Relaxed structures: R-3m GaGeTe(0001) on I4/mmm Ba2ZrO4(001)

6 cells of GaGeTe(0001) on 5 of Ba2ZrO4(001), with [1-210] along [010]; the film is strained by +3.1% and −0.7% in the plane and −0.5% along its normal. The learned potential PET-MAD placed the film on the substrate, for up to three pairs of terminations. DFT then relaxed up to 6 Å on each side of the interface, with the rest of the substrate held and the rest of the film rigid, and the same atoms of each slab alone.

The interface (30 Ba, 24 Ga, 24 Ge, 60 O, 24 Te and 15 Zr atoms), relaxed in r2SCAN+rVV10:
177
Lattice="4.1816 0 0 0 20.9081 0 0 0 53.76" pbc="T T F"
O 4.17 0.004 6.503
O 4.17 4.186 6.503
O 4.17 8.367 6.503
O 4.17 12.549 6.503
O 4.17 16.731 6.503
Ba 2.094 2.093 6.621
Ba 2.094 6.275 6.621
Ba 2.094 10.457 6.621
Ba 2.094 14.638 6.621
Ba 2.094 18.82 6.621
Zr 4.179 0.002 8.568
O 4.175 2.093 8.573
O 2.086 4.179 8.571
Zr 4.179 4.184 8.568
O 4.175 6.275 8.573
O 2.086 8.36 8.571
Zr 4.179 8.366 8.568
O 4.175 10.457 8.573
O 2.086 12.542 8.571
Zr 4.179 12.547 8.568
O 4.175 14.638 8.573
O 2.086 16.724 8.571
Zr 4.179 16.729 8.568
O 4.175 18.82 8.573
O 2.086 20.905 8.571
Ba 2.088 2.091 10.576
Ba 2.088 6.273 10.576
Ba 2.088 10.454 10.576
Ba 2.088 14.636 10.576
Ba 2.088 18.818 10.576
O 4.176 0.008 10.718
O 4.176 4.19 10.718
O 4.176 8.371 10.718
O 4.176 12.553 10.718
O 4.176 16.735 10.718
O 2.091 2.091 13.181
O 2.091 6.272 13.181
O 2.091 10.454 13.181
O 2.091 14.636 13.181
O 2.091 18.817 13.181
Ba 0 0 13.317
Ba 0 4.182 13.317
Ba 0 8.363 13.317
Ba 0 12.545 13.317
Ba 0 16.726 13.317
O 2.091 0 15.299
O 0 2.091 15.299
Zr 2.091 2.091 15.299
O 2.091 4.182 15.299
O 0 6.272 15.299
Zr 2.091 6.272 15.299
O 2.091 8.363 15.299
O 0 10.454 15.299
Zr 2.091 10.454 15.299
O 2.091 12.545 15.299
O 0 14.636 15.299
Zr 2.091 14.636 15.299
O 2.091 16.726 15.299
O 0 18.817 15.299
Zr 2.091 18.817 15.299
Ba 0 0 17.282
Ba 0 4.182 17.282
Ba 0 8.363 17.282
Ba 0 12.545 17.282
Ba 0 16.726 17.282
O 2.091 2.091 17.418
O 2.091 6.272 17.418
O 2.091 10.454 17.418
O 2.091 14.636 17.418
O 2.091 18.817 17.418
O 0.007 4.194 19.889
O 0.002 8.37 19.897
O 0.026 12.557 19.896
O 0 16.726 19.906
O 0.013 20.894 19.893
Ba 2.095 2.088 20.021
Ba 2.093 6.269 20.024
Ba 2.095 10.447 20.024
Ba 2.095 14.637 20.027
Ba 2.093 18.815 20.028
O 0.007 2.09 22.003
Zr 0.004 4.182 22.028
O 2.097 4.186 22.023
O 0.004 6.274 22.029
Zr 0.001 8.359 22.035
O 2.093 8.366 22.033
O 0.009 10.454 22.028
Zr 0.013 12.543 22.029
O 2.11 12.549 22.028
O 0.008 14.636 22.049
Zr 0 16.724 22.043
O 2.091 16.723 22.045
O 0.005 18.815 22.046
Zr 0.007 20.902 22.032
O 2.101 20.897 22.026
Ba 2.1 2.081 23.952
Ba 2.079 6.265 23.994
Ba 2.095 10.444 23.973
Ba 2.089 14.626 23.994
Ba 2.082 18.794 24.002
O 0.028 0.036 24.099
O 0.015 4.184 24.095
O 0 8.362 24.105
O 0.057 12.541 24.101
O 4.175 16.744 24.116
Te 3.739 12.822 27.431
Te 3.753 19.773 27.441
Te 1.641 2.361 27.546
Te 3.761 5.847 27.458
Te 1.644 9.333 27.503
Te 1.652 16.302 27.474
Ga 3.73 3.522 28.733
Ga 1.675 6.977 28.719
Ga 3.728 10.493 28.718
Ga 1.661 13.936 28.712
Ga 3.737 17.433 28.712
Ga 1.667 20.884 28.713
Ge 1.651 6.958 31.149
Ge 3.743 10.448 31.147
Ge 1.647 13.929 31.144
Ge 3.744 17.411 31.143
Ge 1.65 20.892 31.146
Ge 3.742 3.478 31.157
Ge 3.741 1.129 31.93
Ge 1.65 4.614 31.93
Ge 3.741 8.098 31.93
Ge 1.65 11.583 31.93
Ge 3.741 15.068 31.93
Ge 1.65 18.552 31.93
Ga 3.742 1.13 34.359
Ga 1.651 4.615 34.359
Ga 3.742 8.1 34.359
Ga 1.651 11.584 34.359
Ga 3.742 15.069 34.359
Ga 1.651 18.554 34.359
Te 1.65 2.267 35.597
Te 3.741 5.751 35.597
Te 1.65 9.236 35.597
Te 3.741 12.721 35.597
Te 1.65 16.206 35.597
Te 3.741 19.69 35.597
Te 3.743 1.184 39.16
Te 1.653 4.669 39.16
Te 3.743 8.154 39.16
Te 1.653 11.638 39.16
Te 3.743 15.123 39.16
Te 1.653 18.608 39.16
Ga 1.653 2.32 40.399
Ga 3.743 5.805 40.399
Ga 1.653 9.289 40.399
Ga 3.743 12.774 40.399
Ga 1.653 16.259 40.399
Ga 3.743 19.743 40.399
Ge 1.651 2.313 42.827
Ge 3.742 5.798 42.827
Ge 1.651 9.282 42.827
Ge 3.742 12.767 42.827
Ge 1.651 16.252 42.827
Ge 3.742 19.736 42.827
Ge 3.741 3.449 43.617
Ge 1.651 6.934 43.617
Ge 3.741 10.418 43.617
Ge 1.651 13.903 43.617
Ge 3.741 17.388 43.617
Ge 1.651 20.872 43.617
Ga 3.745 3.423 46.044
Ga 1.655 6.907 46.044
Ga 3.745 10.392 46.044
Ga 1.655 13.877 46.044
Ga 3.745 17.361 46.044
Ga 1.655 20.846 46.044
Te 3.745 1.073 47.275
Te 1.654 4.558 47.275
Te 3.745 8.043 47.275
Te 1.654 11.527 47.275
Te 3.745 15.012 47.275
Te 1.654 18.497 47.275

The strained slab of R-3m GaGeTe(0001) alone (24 Ga, 24 Ge and 24 Te atoms), relaxed in r2SCAN+rVV10:
72
Lattice="4.1816 0 0 0 20.9081 0 0 0 33.6" pbc="T T F"
Te 1.666 2.354 6.906
Te 3.757 5.841 6.905
Te 1.666 9.326 6.904
Te 3.757 12.81 6.903
Te 1.666 16.292 6.904
Te 3.757 19.777 6.904
Ga 1.666 0.004 8.142
Ga 3.757 3.491 8.141
Ga 1.667 6.976 8.142
Ga 3.757 10.461 8.141
Ga 1.666 13.943 8.141
Ga 3.757 17.427 8.141
Ge 3.756 3.465 10.57
Ge 1.666 6.95 10.57
Ge 3.756 10.435 10.57
Ge 1.666 13.919 10.57
Ge 3.756 17.404 10.57
Ge 1.666 20.888 10.57
Ge 3.756 1.119 11.352
Ge 1.665 4.604 11.352
Ge 3.756 8.088 11.352
Ge 1.665 11.573 11.352
Ge 3.756 15.058 11.352
Ge 1.665 18.542 11.352
Ga 3.757 1.12 13.781
Ga 1.667 4.605 13.781
Ga 3.757 8.089 13.781
Ga 1.667 11.574 13.781
Ga 3.757 15.059 13.781
Ga 1.667 18.544 13.781
Te 1.665 2.257 15.019
Te 3.756 5.742 15.019
Te 1.665 9.226 15.019
Te 3.756 12.711 15.019
Te 1.665 16.196 15.019
Te 3.756 19.68 15.019
Te 3.758 1.174 18.582
Te 1.668 4.659 18.582
Te 3.758 8.144 18.582
Te 1.668 11.628 18.582
Te 3.758 15.113 18.582
Te 1.668 18.598 18.582
Ga 1.667 2.31 19.821
Ga 3.758 5.795 19.821
Ga 1.667 9.279 19.821
Ga 3.758 12.764 19.821
Ga 1.667 16.249 19.821
Ga 3.758 19.733 19.821
Ge 1.666 2.303 22.249
Ge 3.757 5.788 22.249
Ge 1.666 9.272 22.249
Ge 3.757 12.757 22.249
Ge 1.666 16.242 22.249
Ge 3.757 19.726 22.249
Ge 3.756 3.439 23.04
Ge 1.666 6.924 23.04
Ge 3.756 10.408 23.04
Ge 1.666 13.893 23.04
Ge 3.756 17.378 23.04
Ge 1.666 20.863 23.04
Ga 3.76 3.413 25.466
Ga 1.67 6.897 25.466
Ga 3.76 10.382 25.466
Ga 1.67 13.867 25.466
Ga 3.76 17.351 25.466
Ga 1.67 20.836 25.466
Te 3.76 1.063 26.698
Te 1.669 4.548 26.698
Te 3.76 8.033 26.698
Te 1.669 11.517 26.698
Te 3.76 15.002 26.698
Te 1.669 18.487 26.698
